Relaxed structures: Imma BaAg2(011) on P21/m MoTe2(001)

3 cells of BaAg2(011) on 4 of MoTe2(001), with [11-1] along [100]; the film is strained by +3.5% and −0.3% in the plane and −1.6% along its normal. The learned potential PET-MAD placed the film on the substrate, for up to three pairs of terminations. DFT then relaxed up to 6 Å on each side of the interface, with the rest of the substrate held and the rest of the film rigid, and the same atoms of each slab alone.

The interface (24 Ag, 12 Ba, 16 Mo and 32 Te atoms), relaxed in r2SCAN+rVV10:
84
Lattice="0 6.3308 0 -13.989 0 0 0 0 35.84" pbc="T T F"
Te -13.11 5.041 6.617
Te -9.613 5.041 6.617
Te -6.115 5.041 6.617
Te -2.618 5.041 6.617
Te -11.364 1.897 7.188
Te -7.867 1.897 7.188
Te -4.369 1.897 7.188
Te -0.872 1.897 7.188
Mo -11.363 4.376 8.568
Mo -7.865 4.376 8.568
Mo -4.368 4.376 8.568
Mo -0.871 4.376 8.568
Mo -13.115 0.332 8.768
Mo -9.618 0.332 8.768
Mo -6.121 0.332 8.768
Mo -2.623 0.332 8.768
Te -13.114 2.803 10.117
Te -9.616 2.803 10.117
Te -6.119 2.803 10.117
Te -2.622 2.803 10.117
Te -11.366 5.999 10.717
Te -7.869 5.999 10.717
Te -4.372 5.999 10.717
Te -0.874 5.999 10.717
Te -11.372 3.352 13.732
Te -7.848 3.339 13.771
Te -4.419 3.329 13.784
Te -0.888 3.349 13.768
Te -13.103 0.126 14.237
Te -6.143 0.142 14.3
Te -9.606 0.229 14.346
Te -2.654 0.223 14.413
Mo -13.1 3.995 15.708
Mo -9.614 4.047 15.663
Mo -2.674 3.995 15.706
Mo -6.141 4.016 15.762
Mo -11.496 1.724 15.869
Mo -7.776 1.731 15.929
Mo -4.587 1.695 15.918
Mo -0.65 1.684 15.859
Te -11.35 5.616 17.214
Te -0.864 5.557 17.221
Te -7.889 5.597 17.27
Te -4.416 5.566 17.309
Te -2.569 2.202 17.666
Te -9.696 2.446 17.735
Te -13.114 2.404 17.939
Te -6.142 2.413 17.974
Ba -13.084 5.396 20.169
Ba -8.343 0.975 20.349
Ba -3.801 3.576 20.369
Ag -9.789 4.174 20.615
Ag -5.105 0.226 20.671
Ag -0.497 2.267 20.786
Ag -2.4 0.347 21.512
Ag -11.718 2.299 21.495
Ag -7.05 4.423 21.465
Ag -10.68 6.206 22.602
Ag -6.001 2.079 22.685
Ag -1.347 4.25 22.658
Ag -12.596 4.277 23.611
Ag -7.942 0.071 23.675
Ag -3.257 2.246 23.657
Ba -13.969 1.114 23.802
Ba -9.319 3.218 23.753
Ba -4.669 5.399 23.781
Ba -6.019 2.06 26.098
Ba -1.356 4.17 26.098
Ba -10.682 6.28 26.098
Ag -2.742 0.985 26.237
Ag -12.068 3.095 26.237
Ag -7.405 5.205 26.237
Ag -13.977 1.096 27.182
Ag -9.314 3.206 27.182
Ag -4.651 5.317 27.182
Ag -8.285 0.867 28.448
Ag -3.622 2.977 28.448
Ag -12.948 5.088 28.448
Ag -5.525 0.966 29.086
Ag -0.862 3.076 29.086
Ag -10.188 5.186 29.086
Ba -11.588 2.032 29.485
Ba -6.925 4.142 29.485
Ba -2.262 6.253 29.485

The strained slab of Imma BaAg2(011) alone (24 Ag and 12 Ba atoms), relaxed in r2SCAN+rVV10:
36
Lattice="0 6.3308 0 -13.989 0 0 0 0 22.4" pbc="T T F"
Ba -8.425 1.205 6.66
Ba -3.762 3.315 6.66
Ba -13.088 5.425 6.66
Ag -5.159 0.16 7.068
Ag -0.496 2.27 7.068
Ag -9.822 4.38 7.068
Ag -2.4 0.261 7.688
Ag -11.726 2.371 7.688
Ag -7.062 4.481 7.688
Ag -10.698 0.036 8.961
Ag -6.035 2.146 8.961
Ag -1.372 4.256 8.961
Ag -7.948 0.153 9.926
Ag -3.285 2.263 9.926
Ag -12.611 4.373 9.926
Ba -0.013 1.185 10.06
Ba -9.339 3.296 10.06
Ba -4.676 5.406 10.06
Ba -6.01 2.087 12.353
Ba -1.347 4.197 12.353
Ba -10.673 6.307 12.353
Ag -2.733 1.012 12.492
Ag -12.059 3.122 12.492
Ag -7.396 5.232 12.492
Ag -13.967 1.123 13.437
Ag -9.304 3.234 13.437
Ag -4.641 5.344 13.437
Ag -8.275 0.894 14.703
Ag -3.612 3.004 14.703
Ag -12.938 5.115 14.703
Ag -5.515 0.993 15.341
Ag -0.852 3.103 15.341
Ag -10.178 5.214 15.341
Ba -11.578 2.059 15.74
Ba -6.915 4.17 15.74
Ba -2.252 6.28 15.74

The interface (24 Ag, 12 Ba, 16 Mo and 32 Te atoms), relaxed in r2SCAN+rVV10:
84
Lattice="0 6.3308 0 -13.989 0 0 0 0 35.84" pbc="T T F"
Te -11.366 3.628 6.629
Te -7.869 3.628 6.629
Te -4.371 3.628 6.629
Te -0.874 3.628 6.629
Te -13.115 0.441 7.202
Te -9.618 0.441 7.202
Te -6.12 0.441 7.202
Te -2.623 0.441 7.202
Mo -13.114 4.297 8.578
Mo -9.616 4.297 8.578
Mo -6.119 4.297 8.578
Mo -2.622 4.297 8.578
Mo -11.368 2.01 8.781
Mo -7.871 2.01 8.781
Mo -4.374 2.01 8.781
Mo -0.877 2.01 8.781
Te -11.373 5.863 10.128
Te -7.876 5.863 10.128
Te -4.378 5.863 10.128
Te -0.881 5.863 10.128
Te -13.115 2.672 10.731
Te -9.618 2.672 10.731
Te -6.12 2.672 10.731
Te -2.623 2.672 10.731
Te -2.637 0.027 13.749
Te -13.121 0.04 13.778
Te -9.596 0.043 13.777
Te -6.153 0.05 13.771
Te -0.895 3.283 14.24
Te -7.855 3.257 14.278
Te -11.361 3.181 14.398
Te -4.407 3.167 14.367
Mo -11.338 5.729 15.715
Mo -7.862 5.711 15.747
Mo -4.405 5.68 15.682
Mo -0.9 5.737 15.724
Mo -13.348 1.719 15.864
Mo -9.425 1.706 15.893
Mo -6.27 1.673 15.927
Mo -2.489 1.677 15.869
Te -2.66 4.111 17.198
Te -9.586 4.148 17.27
Te -6.146 4.129 17.295
Te -13.137 4.173 17.251
Te -4.317 0.99 17.723
Te -11.423 1.224 17.658
Te -7.905 0.947 17.967
Te -0.895 0.997 17.953
Ba -1.024 4.148 20.168
Ba -10.384 5.872 20.278
Ba -5.802 2.187 20.39
Ag -11.772 2.788 20.627
Ag -7.09 5.191 20.592
Ag -2.502 0.938 20.746
Ag -9.025 3.047 21.438
Ag -13.73 0.965 21.492
Ag -4.39 5.315 21.473
Ag -8.01 0.682 22.642
Ag -3.326 2.905 22.633
Ag -12.671 4.866 22.605
Ag -5.256 0.885 23.637
Ag -0.6 2.933 23.596
Ag -9.933 5.034 23.646
Ba -11.306 1.848 23.735
Ba -6.661 4.04 23.748
Ba -1.99 6.099 23.78
Ba -8.018 0.701 26.076
Ba -3.355 2.811 26.076
Ba -12.681 4.921 26.076
Ag -0.078 1.736 26.214
Ag -9.404 3.846 26.214
Ag -4.741 5.956 26.214
Ag -11.312 1.847 27.16
Ag -6.649 3.957 27.16
Ag -1.986 6.068 27.16
Ag -5.62 1.618 28.425
Ag -0.957 3.728 28.425
Ag -10.283 5.838 28.425
Ag -2.86 1.717 29.064
Ag -12.186 3.827 29.064
Ag -7.523 5.938 29.064
Ba -13.586 0.673 29.463
Ba -8.923 2.783 29.463
Ba -4.26 4.893 29.463
